Relaxed point defects in Zr4AlC3 (P63/mmc)

Each is one defect in a periodic cell, named by the atoms that it adds and removes. Nearby atoms may have rearranged, and its site needn't be the most stable one. Unless it was free, the lattice is the bulk crystal's, which may come from another functional.

Fe in place of one C atom (Al14C41FeZr56, net moment 1.9 μB), relaxed in r2SCAN:
112
Lattice="-8.3513 -2.893 0 6.681 -5.7859 0 0 0 25.3003" pbc="T T T"
C -3.333 -5.795 0.002
C 0.008 -5.796 0.005
C 3.349 -5.794 0
C -5.004 -2.903 0.001
C -1.662 -2.899 0.001
C 1.677 -2.9 0
C 0.006 -0.008 0.002
Zr -1.666 -6.758 1.304
Zr 1.678 -6.754 1.307
Zr -6.673 -3.864 1.305
Zr -3.334 -3.864 1.306
Zr 0.009 -3.865 1.306
Zr 3.346 -3.864 1.305
Zr -1.662 -0.971 1.303
C 0.006 -7.719 2.778
C -5.004 -4.825 2.776
C -1.663 -4.825 2.777
C 1.677 -4.825 2.773
C 5.018 -4.825 2.774
C -3.335 -1.931 2.778
C 0.006 -1.932 2.777
Zr -3.335 -5.789 3.938
Zr 0.005 -5.789 3.938
Zr 3.347 -5.787 3.938
Zr -8.346 -2.896 3.937
Zr -5.004 -2.895 3.939
Zr -1.663 -2.896 3.939
Zr 1.677 -2.896 3.939
Al -1.666 -6.744 6.303
Al 1.677 -6.737 6.3
Al -6.682 -3.853 6.299
Al -3.335 -3.854 6.3
Al 0.006 -3.852 6.298
Al 3.35 -3.849 6.3
Al -1.668 -0.95 6.3
Zr 1.675 -2.88 8.649
Zr -1.666 -8.664 8.663
Zr -3.34 -5.77 8.664
Zr 0.003 -5.771 8.663
Zr 3.344 -5.769 8.658
Zr -5.01 -2.874 8.653
Zr -1.668 -2.879 8.653
C 0.002 -7.699 9.823
C -5.007 -4.803 9.833
C -1.667 -4.804 9.824
C 1.673 -4.806 9.835
C 5.014 -4.802 9.824
C -3.338 -1.911 9.832
C 0.001 -1.91 9.829
Zr -1.672 -6.727 11.298
Zr 1.686 -6.721 11.287
Zr -6.676 -3.845 11.279
Zr -3.356 -3.829 11.28
Zr 0.015 -3.839 11.273
Zr 3.334 -3.832 11.291
Zr -1.669 -0.955 11.279
C -1.668 -8.651 12.601
C -3.333 -5.766 12.621
C -0.008 -5.765 12.616
C 3.355 -5.755 12.618
C -5.02 -2.864 12.614
C -1.673 -2.885 12.601
C 1.676 -2.876 12.601
Zr 0.038 -7.719 13.873
Zr -5.003 -4.802 13.937
Zr 1.659 -4.804 13.942
Zr 4.967 -4.827 13.895
Zr -1.675 -4.719 13.872
Zr -3.335 -1.897 13.936
Zr 0.013 -1.922 13.885
C 1.645 -6.719 15.38
C -6.711 -3.822 15.36
C -3.338 -3.825 15.378
C 0.007 -3.84 15.369
C 3.364 -3.849 15.403
C -1.65 -0.93 15.373
Fe -0.004 -0.128 16.08
Zr -1.637 -2.869 16.527
Zr -5.067 -2.841 16.537
Zr -0.014 -5.777 16.587
Zr 3.374 -5.762 16.61
Zr -3.355 -5.734 16.605
Zr 1.664 -2.845 16.581
Zr -1.69 -8.078 18.391
Al 1.417 -4.626 18.926
Al 0.985 -7.21 19.007
Al -1.699 -4.84 18.959
Al -5.028 -4.532 18.952
Al 4.034 -4.206 19.008
Al -0.054 -2.314 19.005
Al -3.152 -2.233 18.951
Zr 3.305 -5.823 21.303
Zr 1.717 -2.911 21.329
Zr -3.33 -5.783 21.358
Zr -0.012 -5.794 21.357
Zr -4.987 -2.892 21.388
Zr -1.653 -2.925 21.389
Zr 0.01 -0.028 21.373
C -1.667 -6.769 22.526
C 1.669 -6.756 22.548
C -6.681 -3.869 22.518
C 0.022 -3.868 22.542
C 3.355 -3.883 22.53
C -1.666 -0.968 22.5
C -3.33 -3.868 22.553
Zr 0.006 -7.721 23.992
Zr -5 -4.835 23.988
Zr -1.661 -4.833 23.993
Zr 1.681 -4.83 23.974
Zr 5.008 -4.833 23.975
Zr -3.334 -1.933 23.99
Zr 0.015 -1.945 23.985

Ca in place of one Zr atom (Al14C42CaZr55), relaxed in r2SCAN:
112
Lattice="-8.3513 -2.893 0 6.681 -5.7859 0 0 0 25.3003" pbc="T T T"
C 0 0 0.016
Zr -1.675 -6.767 1.325
Zr 1.668 -6.753 1.275
Zr -3.341 -3.857 1.285
Zr -0.002 -3.854 1.275
Zr 3.344 -3.858 1.275
Zr -6.693 -3.845 1.325
Zr -1.653 -0.96 1.325
C -5.024 -4.795 2.747
C -1.687 -4.846 2.747
C 1.67 -4.822 2.724
C -3.311 -1.931 2.747
C 0.069 -7.679 2.764
C 4.945 -4.779 2.764
C -0.004 -2.006 2.764
Zr -3.373 -5.781 3.925
Zr 0.016 -5.784 3.893
Zr 3.331 -5.773 3.893
Zr -4.99 -2.867 3.925
Zr -1.658 -2.923 3.925
Zr 1.664 -2.908 3.893
Ca 0 0 4.383
Al 1.576 -6.612 6.329
Al 3.268 -4.008 6.329
Al -3.341 -3.857 6.335
Al 0.166 -3.845 6.329
Al -1.638 -6.022 6.354
Al -6.066 -4.249 6.354
Al -2.317 -1.301 6.354
Zr -3.365 -5.773 8.703
Zr 0.002 -5.766 8.746
Zr 3.322 -5.794 8.746
Zr -4.987 -2.878 8.703
Zr -1.669 -2.921 8.703
Zr 1.687 -2.905 8.746
Zr 0 0 8.66
C -0.019 -7.729 9.852
C -5.011 -4.812 9.906
C -1.678 -4.827 9.906
C 1.67 -4.822 9.922
C 5.033 -4.831 9.852
C -3.332 -1.933 9.906
C -0.003 -1.905 9.852
Zr -1.675 -6.752 11.339
Zr -6.68 -3.852 11.339
Zr -3.341 -3.857 11.346
Zr -1.666 -0.968 11.339
Zr 1.671 -6.754 11.358
Zr -0.004 -3.857 11.358
Zr 3.343 -3.855 11.358
C -3.338 -5.789 12.665
C -0.001 -5.787 12.661
C 3.342 -5.786 12.661
C -5.014 -2.893 12.665
C -1.669 -2.89 12.665
C 1.67 -2.891 12.661
C 0 0 12.659
Zr -0.002 -7.713 13.968
Zr -5.01 -4.82 13.972
Zr -1.672 -4.821 13.972
Zr 1.67 -4.822 13.971
Zr 5.011 -4.824 13.968
Zr -3.34 -1.93 13.972
Zr 0.002 -1.928 13.968
C -1.669 -6.75 15.44
C 1.67 -6.75 15.442
C -6.682 -3.858 15.44
C -3.341 -3.857 15.44
C 0 -3.857 15.442
C 3.34 -3.857 15.442
C -1.671 -0.963 15.44
Zr -3.341 -5.787 16.606
Zr -0.001 -5.786 16.605
Zr 3.341 -5.787 16.605
Zr -5.011 -2.893 16.606
Zr -1.67 -2.893 16.606
Zr 1.671 -2.892 16.605
Zr 0 0 16.601
Al -0.006 -7.718 18.971
Al -5.013 -4.822 18.971
Al -1.668 -4.823 18.971
Al 1.67 -4.822 18.97
Al 5.017 -4.825 18.971
Al -3.34 -1.926 18.971
Al 0 -1.921 18.971
Zr -3.341 -5.787 21.331
Zr -0.002 -5.786 21.331
Zr 3.342 -5.787 21.331
Zr -5.011 -2.892 21.331
Zr -1.669 -2.893 21.331
Zr 1.671 -2.891 21.331
Zr 0 0 21.337
C -1.67 -6.751 22.508
C 1.67 -6.75 22.503
C -6.682 -3.857 22.508
C -3.341 -3.857 22.501
C 0.001 -3.857 22.503
C 3.34 -3.858 22.503
C -1.669 -0.964 22.508
Zr -0.002 -7.716 23.969
Zr -5.014 -4.818 23.966
Zr -1.671 -4.826 23.966
Zr 1.67 -4.822 23.957
Zr 5.013 -4.822 23.969
Zr -3.336 -1.927 23.966
Zr -0.001 -1.926 23.969
C -3.338 -5.786 25.281
C -0.001 -5.792 25.28
C 3.346 -5.784 25.28
C -5.012 -2.895 25.281
C -1.671 -2.891 25.281
C 1.666 -2.889 25.28

Ca in place of one Al atom (Al13C42CaZr56), relaxed in r2SCAN:
112
Lattice="-8.3513 -2.893 0 6.681 -5.7859 0 0 0 25.3003" pbc="T T T"
Zr -1.67 -6.75 1.281
Zr 1.679 -6.754 1.284
Zr -6.679 -3.854 1.272
Zr -0.004 -3.857 1.272
Zr 3.342 -3.86 1.272
Zr -3.342 -3.848 1.284
Zr -1.678 -0.97 1.284
C -0.001 -7.715 2.749
C -5.012 -4.814 2.739
C -1.669 -4.822 2.749
C 1.678 -4.825 2.739
C 5.01 -4.821 2.749
C -0.006 -1.934 2.739
C -3.341 -1.929 2.766
Zr -3.389 -5.758 3.874
Zr 0.049 -5.758 3.874
Zr 3.368 -5.779 3.935
Zr -5.03 -2.872 3.935
Zr -1.678 -2.92 3.935
Zr 1.67 -2.893 3.895
Zr 0 -0.056 3.874
Ca -1.67 -6.75 6.325
Al 1.764 -6.68 6.325
Al -6.689 -3.967 6.325
Al -3.449 -3.811 6.325
Al 0.099 -3.81 6.325
Al 3.25 -3.796 6.325
Al -1.656 -1.081 6.325
Zr 3.368 -5.779 8.715
Zr -5.03 -2.872 8.715
Zr -1.678 -2.92 8.715
Zr -3.389 -5.758 8.776
Zr 0.049 -5.758 8.776
Zr 1.67 -2.893 8.755
Zr 0 -0.056 8.776
C -0.001 -7.715 9.902
C -5.012 -4.814 9.911
C -1.669 -4.822 9.902
C 1.678 -4.825 9.911
C 5.01 -4.821 9.902
C -3.341 -1.929 9.884
C -0.006 -1.934 9.911
Zr -1.67 -6.75 11.369
Zr 1.679 -6.754 11.366
Zr -6.679 -3.854 11.378
Zr -0.004 -3.857 11.378
Zr 3.342 -3.86 11.378
Zr -3.342 -3.848 11.366
Zr -1.678 -0.97 11.366
C -3.34 -5.785 12.68
C 0 -5.786 12.68
C 3.34 -5.787 12.679
C -5.01 -2.893 12.679
C -1.671 -2.893 12.679
C 1.67 -2.893 12.679
C -0.001 0 12.68
Zr 0.001 -7.712 13.985
Zr -5.01 -4.821 13.987
Zr -1.673 -4.822 13.985
Zr 1.671 -4.823 13.987
Zr 5.012 -4.824 13.985
Zr -3.341 -1.929 13.986
Zr -0.001 -1.928 13.987
C -1.67 -6.75 15.452
C 1.67 -6.751 15.453
C -6.681 -3.858 15.455
C -3.34 -3.857 15.453
C 0.001 -3.857 15.455
C 3.34 -3.857 15.455
C -1.671 -0.964 15.453
Zr -3.34 -5.786 16.614
Zr 0 -5.786 16.614
Zr 3.341 -5.786 16.615
Zr -5.011 -2.893 16.615
Zr -1.671 -2.893 16.615
Zr 1.67 -2.893 16.615
Zr 0 0.001 16.614
Al -0.005 -7.712 18.975
Al -5.007 -4.822 18.975
Al -1.67 -4.828 18.975
Al 1.668 -4.825 18.975
Al 5.016 -4.818 18.975
Al -3.341 -1.929 18.975
Al -0.001 -1.925 18.975
Zr -3.34 -5.786 21.337
Zr 0 -5.786 21.337
Zr 3.341 -5.786 21.335
Zr -5.011 -2.893 21.335
Zr -1.671 -2.893 21.335
Zr 1.67 -2.893 21.335
Zr 0 0.001 21.337
C -1.67 -6.75 22.498
C 1.67 -6.751 22.497
C -6.681 -3.858 22.496
C -3.34 -3.857 22.497
C 0.001 -3.857 22.496
C 3.34 -3.857 22.496
C -1.671 -0.964 22.497
Zr 0.001 -7.712 23.966
Zr -5.01 -4.821 23.964
Zr -1.673 -4.822 23.966
Zr 1.671 -4.823 23.964
Zr 5.012 -4.824 23.966
Zr -3.341 -1.929 23.964
Zr -0.001 -1.928 23.964
C -3.34 -5.785 25.27
C 0 -5.786 25.27
C 3.34 -5.787 25.271
C -5.01 -2.893 25.271
C -1.671 -2.893 25.271
C 1.67 -2.893 25.272
C -0.001 0 25.27

Ca in place of one C atom (Al14C41CaZr56, net moment 0.2 μB), relaxed in r2SCAN:
112
Lattice="-8.3513 -2.893 0 6.681 -5.7859 0 0 0 25.3003" pbc="T T T"
C -3.404 -5.825 0.009
C -0.067 -5.826 0.011
C 3.275 -5.827 0.012
C -5.075 -2.934 0.012
C -1.735 -2.935 0.01
C 1.604 -2.933 0.009
C -0.066 -0.04 0.01
Zr -1.734 -6.79 1.308
Zr 1.605 -6.791 1.313
Zr -6.744 -3.897 1.311
Zr -3.405 -3.899 1.311
Zr -0.068 -3.895 1.309
Zr 3.277 -3.896 1.313
Zr -1.733 -1.003 1.31
C -0.063 -7.751 2.779
C -5.074 -4.858 2.777
C -1.733 -4.858 2.777
C 1.607 -4.86 2.78
C 4.947 -4.859 2.78
C -3.404 -1.966 2.782
C -0.063 -1.967 2.778
Zr -3.403 -5.822 3.94
Zr -0.064 -5.823 3.938
Zr 3.278 -5.822 3.941
Zr -5.073 -2.931 3.943
Zr -1.733 -2.93 3.941
Zr 1.607 -2.93 3.94
Zr -0.062 -0.037 3.939
Al -1.727 -6.779 6.292
Al 1.606 -6.772 6.289
Al -6.745 -3.893 6.288
Al -3.396 -3.894 6.291
Al -0.053 -3.889 6.288
Al 3.283 -3.881 6.288
Al -1.72 -0.996 6.29
Zr -3.391 -5.811 8.64
Zr -0.053 -5.808 8.642
Zr 3.291 -5.807 8.629
Zr -5.063 -2.915 8.629
Zr -1.721 -2.918 8.63
Zr 1.619 -2.917 8.626
Zr -0.048 -0.023 8.64
C -0.051 -7.737 9.8
C -5.061 -4.843 9.805
C -1.72 -4.845 9.805
C 1.62 -4.847 9.81
C 4.959 -4.843 9.799
C -3.391 -1.952 9.805
C -0.052 -1.95 9.81
Zr 1.633 -6.763 11.246
Zr -3.398 -3.875 11.25
Zr -1.715 -0.993 11.246
Zr -1.719 -6.766 11.277
Zr -6.728 -3.888 11.252
Zr -0.041 -3.872 11.251
Zr 3.281 -3.875 11.254
C -3.387 -5.814 12.59
C -0.061 -5.811 12.605
C 3.303 -5.801 12.576
C 6.627 -5.79 12.581
C -5.065 -2.916 12.574
C -1.721 -2.926 12.577
C 1.623 -2.909 12.573
Zr 0.038 -7.778 13.856
Zr -5.048 -4.866 13.893
Zr 4.913 -4.863 13.861
Zr -1.72 -4.759 13.866
Zr 1.595 -4.844 13.879
Zr -3.38 -1.948 13.866
Zr -0.047 -1.908 13.89
C 1.67 -6.849 15.279
C 3.249 -3.891 15.331
C -0.098 -3.791 15.297
C -1.707 -0.963 15.348
C -3.349 -3.945 15.363
C -6.742 -3.809 15.363
Zr 3.255 -5.829 16.452
Zr -5.011 -2.94 16.518
Zr -1.719 -2.884 16.516
Zr 1.562 -2.883 16.479
Ca -0.105 -5.837 16.627
Zr -0.097 -0.037 16.643
Zr -3.574 -5.834 16.683
Al -0.013 -2.016 18.945
Al -1.714 -6.452 18.981
Al 4.685 -5.238 18.968
Al -5.372 -4.9 18.965
Zr 1.697 -4.732 18.981
Al -2.792 -4.124 18.961
Al -6.429 -2.256 18.995
Al -3.576 -1.649 18.954
Zr -3.447 -5.857 21.32
Zr 6.622 -5.803 21.318
Zr -0.062 -5.856 21.363
Zr 3.256 -5.823 21.435
Zr -5.024 -2.959 21.373
Zr -1.732 -2.9 21.36
Zr 1.587 -2.922 21.398
C -1.742 -6.792 22.537
C -6.746 -3.881 22.547
C -0.085 -3.907 22.53
C -1.723 -1.006 22.549
C 1.594 -6.809 22.562
C -3.389 -3.915 22.55
C 3.262 -3.895 22.573
Zr -0.067 -7.763 23.985
Zr -5.073 -4.864 23.992
Zr -1.743 -4.867 23.977
Zr 1.595 -4.863 24.014
Zr 4.953 -4.858 23.991
Zr -3.4 -1.976 24.003
Zr -0.066 -1.958 23.988
